Relaxed structures from a DFT study of the etch step (*O)2(*SiCl)SiCl + HCl(g) → (*O)(*SiCl)SiCl2 + *OH (HCl breaking the Si-O back bond; O inserted in two of its back bonds) on Si(100)-(2×1), with one Cl on each dimer atom

They can include metastable forms, forms that only their symmetry keeps from distorting, and reference structures, such as a clean host or a free molecule. Many lattices were held, and may come from another functional. Learned potentials proposed many of the starting structures, and made any amorphous part.

A slab (9 Cl, 17 H, 2 O and 56 Si atoms), relaxed in r2SCAN+rVV10 with the first 32 atoms held:
84
Lattice="10.8715 0 0 0 10.8715 0 0 0 27.5" pbc="T T F"
H 0.805 0.805 6.004
H 6.24 0.804 6
H 1.913 1.913 6.004
H 7.35 1.914 6
H 3.523 3.523 6.004
H 8.958 3.522 6
H 4.63 4.63 6.004
H 10.068 4.632 6
H 0.804 6.24 6
H 6.241 6.241 6.004
H 1.914 7.35 6
H 7.348 7.348 6.004
H 3.522 8.958 6
H 8.959 8.959 6.004
H 4.632 10.068 6
H 10.066 10.066 6.004
Si 0 0 6.927
Si 5.436 0 6.927
Si 2.718 2.718 6.927
Si 8.154 2.718 6.927
Si 0 5.436 6.927
Si 5.436 5.436 6.927
Si 2.718 8.154 6.927
Si 8.154 8.154 6.927
Si 4.077 1.359 8.286
Si 9.513 1.359 8.286
Si 1.359 4.077 8.286
Si 6.795 4.077 8.286
Si 4.077 6.795 8.286
Si 9.513 6.795 8.286
Si 1.359 9.513 8.286
Si 6.795 9.513 8.286
Si 8.129 0.025 9.64
Si 5.447 2.707 9.64
Si 10.851 2.736 9.64
Si 8.164 5.419 9.645
Si 2.698 5.455 9.637
Si 0.037 8.117 9.635
Si 5.418 8.173 9.642
Si 2.737 10.858 9.645
Si 1.361 1.371 10.936
Si 4.07 4.085 10.929
Si 6.782 6.793 10.942
Si 9.524 9.501 10.888
Si 6.781 1.374 11.063
Si 9.499 4.065 11.062
Si 1.374 6.781 11.08
Si 4.09 9.522 11.065
Si 8.175 8.157 12.224
Si 10.867 10.854 12.221
Si 2.72 2.743 12.267
Si 5.406 5.435 12.275
Si 10.863 5.411 12.45
Si 5.433 0.025 12.47
Si 8.129 2.722 12.471
Si 2.744 8.157 12.456
Si 9.498 1.211 13.676
Si 3.996 1.436 13.739
Si 1.235 3.851 13.718
Si 6.717 4.157 13.742
Si 9.462 6.842 13.691
Si 4.304 6.919 13.735
Si 6.951 9.535 13.674
Si 1.311 9.567 13.684
Si 2.186 0.481 14.927
Si 0.364 2.057 14.89
Si 7.674 5.966 14.929
Si 6.108 7.796 14.887
Si 10.423 8.606 14.895
Si 8.722 10.31 14.942
Si 5.051 3.1 15.035
O 1.951 4.47 15.063
O 3.722 6.216 15.108
Si 3.42 4.733 15.678
Cl 5.87 2.274 16.733
Cl 10.77 2.668 16.796
Cl 0.116 8.059 16.795
Cl 5.525 8.281 16.801
Cl 2.676 0.012 16.865
Cl 8.117 5.478 16.875
Cl 8.327 10.712 16.914
Cl 3.312 4.806 17.698
H 3.189 7.694 18.25
Cl 2.91 8.214 19.387

A slab (9 Cl, 17 H, 2 O and 56 Si atoms), relaxed in r2SCAN+rVV10 with the first 32 atoms held:
84
Lattice="10.8715 0 0 0 10.8715 0 0 0 27.5" pbc="T T F"
H 0.805 0.805 6.004
H 6.24 0.804 6
H 1.913 1.913 6.004
H 7.35 1.914 6
H 3.523 3.523 6.004
H 8.958 3.522 6
H 4.63 4.63 6.004
H 10.068 4.632 6
H 0.804 6.24 6
H 6.241 6.241 6.004
H 1.914 7.35 6
H 7.348 7.348 6.004
H 3.522 8.958 6
H 8.959 8.959 6.004
H 4.632 10.068 6
H 10.066 10.066 6.004
Si 0 0 6.927
Si 5.436 0 6.927
Si 2.718 2.718 6.927
Si 8.154 2.718 6.927
Si 0 5.436 6.927
Si 5.436 5.436 6.927
Si 2.718 8.154 6.927
Si 8.154 8.154 6.927
Si 4.077 1.359 8.286
Si 9.513 1.359 8.286
Si 1.359 4.077 8.286
Si 6.795 4.077 8.286
Si 4.077 6.795 8.286
Si 9.513 6.795 8.286
Si 1.359 9.513 8.286
Si 6.795 9.513 8.286
Si 8.12 0.03 9.636
Si 5.442 2.712 9.642
Si 10.858 2.733 9.641
Si 2.703 5.448 9.641
Si 8.163 5.418 9.647
Si 0.044 8.108 9.629
Si 5.414 8.179 9.641
Si 2.737 10.86 9.649
Si 1.368 1.373 10.946
Si 6.766 6.789 10.938
Si 9.522 9.496 10.856
Si 4.051 4.065 10.95
Si 6.778 1.385 11.065
Si 9.505 4.061 11.056
Si 1.376 6.767 11.08
Si 4.094 9.528 11.075
Si 8.179 8.157 12.19
Si 10.86 10.839 12.187
Si 2.709 2.731 12.32
Si 5.413 5.404 12.28
Si 5.415 0.064 12.483
Si 8.144 2.722 12.468
Si 0.002 5.388 12.453
Si 2.736 8.152 12.454
Si 6.998 9.597 13.616
Si 9.558 1.238 13.654
Si 6.748 4.164 13.745
Si 4.338 6.927 13.696
Si 9.485 6.854 13.651
Si 1.319 9.589 13.654
Si 4.008 1.466 13.821
Si 1.278 3.9 13.792
Si 6.182 7.838 14.784
Si 7.707 5.99 14.896
Si 10.445 8.606 14.857
Si 8.77 10.328 14.917
Si 2.181 0.458 14.969
Si 0.375 2.094 14.952
O 2.074 4.723 14.967
Si 5.115 3.152 15.094
O 3.863 6.246 15.206
Si 3.349 4.518 15.983
H 4.085 6.843 15.957
Cl 6.136 2.266 16.651
Cl 10.325 2.693 16.695
Cl 5.542 8.311 16.708
Cl 0.075 7.977 16.75
Cl 2.658 10.424 16.758
Cl 8.07 5.583 16.875
Cl 8.346 10.599 16.908
Cl 2.704 2.751 17.041
Cl 3.469 5.578 17.774

A slab (9 Cl, 17 H, 2 O and 56 Si atoms), relaxed in r2SCAN+rVV10 with the first 32 atoms held:
84
Lattice="10.8715 0 0 0 10.8715 0 0 0 27.5" pbc="T T F"
H 0.805 0.805 6.004
H 6.24 0.804 6
H 1.913 1.913 6.004
H 7.35 1.914 6
H 3.523 3.523 6.004
H 8.958 3.522 6
H 4.63 4.63 6.004
H 10.068 4.632 6
H 0.804 6.24 6
H 6.241 6.241 6.004
H 1.914 7.35 6
H 7.348 7.348 6.004
H 3.522 8.958 6
H 8.959 8.959 6.004
H 4.632 10.068 6
H 10.066 10.066 6.004
Si 0 0 6.927
Si 5.436 0 6.927
Si 2.718 2.718 6.927
Si 8.154 2.718 6.927
Si 0 5.436 6.927
Si 5.436 5.436 6.927
Si 2.718 8.154 6.927
Si 8.154 8.154 6.927
Si 4.077 1.359 8.286
Si 9.513 1.359 8.286
Si 1.359 4.077 8.286
Si 6.795 4.077 8.286
Si 4.077 6.795 8.286
Si 9.513 6.795 8.286
Si 1.359 9.513 8.286
Si 6.795 9.513 8.286
Si 8.129 0.024 9.64
Si 5.447 2.705 9.64
Si 10.853 2.735 9.643
Si 8.169 5.416 9.646
Si 2.698 5.454 9.637
Si 0.036 8.117 9.636
Si 5.418 8.175 9.639
Si 2.735 10.863 9.645
Si 1.362 1.373 10.945
Si 4.066 4.081 10.928
Si 6.784 6.792 10.934
Si 9.524 9.502 10.889
Si 6.782 1.372 11.064
Si 9.506 4.064 11.067
Si 1.374 6.78 11.079
Si 4.091 9.529 11.06
Si 8.172 8.156 12.22
Si 10.866 10.851 12.227
Si 2.72 2.745 12.28
Si 5.411 5.432 12.261
Si 2.744 8.164 12.444
Si 5.432 0.025 12.472
Si 8.131 2.719 12.471
Si 0.002 5.409 12.459
Si 9.489 1.201 13.682
Si 4.002 1.437 13.748
Si 1.234 3.843 13.742
Si 6.716 4.154 13.732
Si 9.465 6.843 13.683
Si 4.298 6.914 13.709
Si 6.943 9.525 13.677
Si 1.314 9.562 13.688
Si 2.189 0.477 14.928
Si 0.356 2.041 14.898
Si 7.677 5.961 14.913
Si 6.099 7.777 14.878
Si 10.423 8.603 14.897
Si 8.713 10.298 14.947
Si 5.055 3.109 15.039
O 3.665 6.203 15.048
O 1.941 4.414 15.116
Si 3.419 4.737 15.682
Cl 5.898 2.31 16.738
Cl 10.758 2.625 16.811
Cl 0.102 8.042 16.796
Cl 5.494 8.224 16.801
Cl 2.685 0.017 16.869
Cl 8.122 5.473 16.861
Cl 8.301 10.677 16.921
Cl 3.378 4.862 17.695
H 6.117 6.449 18.74
Cl 6.188 6.09 19.968

A slab (9 Cl, 17 H, 2 O and 56 Si atoms), relaxed in r2SCAN+rVV10 with the first 32 atoms held:
84
Lattice="10.8715 0 0 0 10.8715 0 0 0 27.5" pbc="T T F"
H 0.805 0.805 6.004
H 6.24 0.804 6
H 1.913 1.913 6.004
H 7.35 1.914 6
H 3.523 3.523 6.004
H 8.958 3.522 6
H 4.63 4.63 6.004
H 10.068 4.632 6
H 0.804 6.24 6
H 6.241 6.241 6.004
H 1.914 7.35 6
H 7.348 7.348 6.004
H 3.522 8.958 6
H 8.959 8.959 6.004
H 4.632 10.068 6
H 10.066 10.066 6.004
Si 0 0 6.927
Si 5.436 0 6.927
Si 2.718 2.718 6.927
Si 8.154 2.718 6.927
Si 0 5.436 6.927
Si 5.436 5.436 6.927
Si 2.718 8.154 6.927
Si 8.154 8.154 6.927
Si 4.077 1.359 8.286
Si 9.513 1.359 8.286
Si 1.359 4.077 8.286
Si 6.795 4.077 8.286
Si 4.077 6.795 8.286
Si 9.513 6.795 8.286
Si 1.359 9.513 8.286
Si 6.795 9.513 8.286
Si 8.129 0.024 9.64
Si 5.446 2.705 9.639
Si 10.852 2.736 9.642
Si 8.169 5.416 9.646
Si 2.698 5.455 9.637
Si 0.036 8.116 9.636
Si 5.418 8.174 9.639
Si 2.735 10.862 9.645
Si 1.361 1.372 10.943
Si 4.066 4.081 10.928
Si 6.784 6.791 10.934
Si 9.523 9.501 10.889
Si 6.781 1.372 11.064
Si 9.506 4.064 11.068
Si 1.373 6.779 11.08
Si 4.09 9.528 11.059
Si 8.171 8.155 12.221
Si 10.866 10.85 12.224
Si 2.718 2.746 12.278
Si 5.411 5.431 12.262
Si 2.744 8.163 12.444
Si 5.431 0.025 12.472
Si 8.13 2.719 12.47
Si 0.001 5.409 12.462
Si 9.488 1.199 13.677
Si 3.996 1.435 13.744
Si 1.234 3.842 13.744
Si 6.715 4.152 13.734
Si 9.462 6.842 13.686
Si 4.295 6.911 13.71
Si 6.94 9.524 13.677
Si 1.311 9.561 13.686
Si 2.185 0.476 14.928
Si 0.351 2.04 14.896
Si 7.674 5.959 14.918
Si 6.095 7.775 14.877
Si 10.42 8.602 14.898
Si 8.712 10.298 14.943
Si 5.053 3.103 15.035
O 3.663 6.196 15.047
O 1.94 4.404 15.121
Si 3.419 4.731 15.684
Cl 5.887 2.279 16.726
Cl 10.745 2.628 16.805
Cl 0.098 8.045 16.798
Cl 5.483 8.226 16.797
Cl 2.679 0.01 16.867
Cl 8.117 5.474 16.867
Cl 8.305 10.685 16.916
Cl 3.383 4.851 17.698
H 6.022 6.427 18.737
Cl 6.117 6.059 19.961

A slab (9 Cl, 17 H, 2 O and 56 Si atoms), relaxed in r2SCAN+rVV10 with the first 32 atoms held:
84
Lattice="10.8715 0 0 0 10.8715 0 0 0 27.5" pbc="T T F"
H 0.805 0.805 6.004
H 6.24 0.804 6
H 1.913 1.913 6.004
H 7.35 1.914 6
H 3.523 3.523 6.004
H 8.958 3.522 6
H 4.63 4.63 6.004
H 10.068 4.632 6
H 0.804 6.24 6
H 6.241 6.241 6.004
H 1.914 7.35 6
H 7.348 7.348 6.004
H 3.522 8.958 6
H 8.959 8.959 6.004
H 4.632 10.068 6
H 10.066 10.066 6.004
Si 0 0 6.927
Si 5.436 0 6.927
Si 2.718 2.718 6.927
Si 8.154 2.718 6.927
Si 0 5.436 6.927
Si 5.436 5.436 6.927
Si 2.718 8.154 6.927
Si 8.154 8.154 6.927
Si 4.077 1.359 8.286
Si 9.513 1.359 8.286
Si 1.359 4.077 8.286
Si 6.795 4.077 8.286
Si 4.077 6.795 8.286
Si 9.513 6.795 8.286
Si 1.359 9.513 8.286
Si 6.795 9.513 8.286
Si 2.724 0.02 9.613
Si 8.125 0.023 9.635
Si 10.852 2.743 9.643
Si 2.699 5.445 9.642
Si 0.033 8.108 9.634
Si 5.437 8.152 9.621
Si 5.449 2.709 9.652
Si 8.166 5.412 9.688
Si 1.348 1.372 10.94
Si 9.5 9.48 10.876
Si 4.133 9.581 10.945
Si 4.058 4.074 10.956
Si 6.724 6.756 10.992
Si 6.801 1.379 11.072
Si 9.56 4.072 11.115
Si 1.379 6.777 11.078
Si 8.17 8.111 12.214
Si 10.822 10.86 12.191
Si 2.737 2.696 12.297
Si 2.763 8.281 12.269
Si 5.283 5.453 12.385
Si 5.473 10.838 12.437
Si 8.147 2.732 12.483
Si 0.094 5.385 12.557
Si 1.292 9.553 13.578
Si 9.505 1.204 13.699
Si 4.011 1.313 13.711
Si 6.696 4.148 13.739
Si 9.441 6.788 13.686
Si 6.931 9.438 13.691
Si 4.063 7.049 13.75
Si 1.423 3.841 13.877
O 2.734 6.836 14.71
Si 10.458 8.541 14.822
Si 2.176 0.379 14.913
Si 0.387 2.045 14.941
Si 5.982 7.731 14.941
Si 8.756 10.234 14.944
Si 5.263 2.803 15.016
Si 7.625 5.949 14.955
O 2.388 4.308 15.164
H 2.833 6.507 15.613
Si 3.579 3.896 16.189
Cl 6.375 1.773 16.408
Cl 0.154 7.919 16.705
Cl 2.68 10.433 16.733
Cl 10.573 2.641 16.79
Cl 5.648 8.481 16.834
Cl 8.094 5.47 16.9
Cl 8.591 10.473 16.984
Cl 4.223 5.599 17.143
Cl 2.945 2.72 17.715
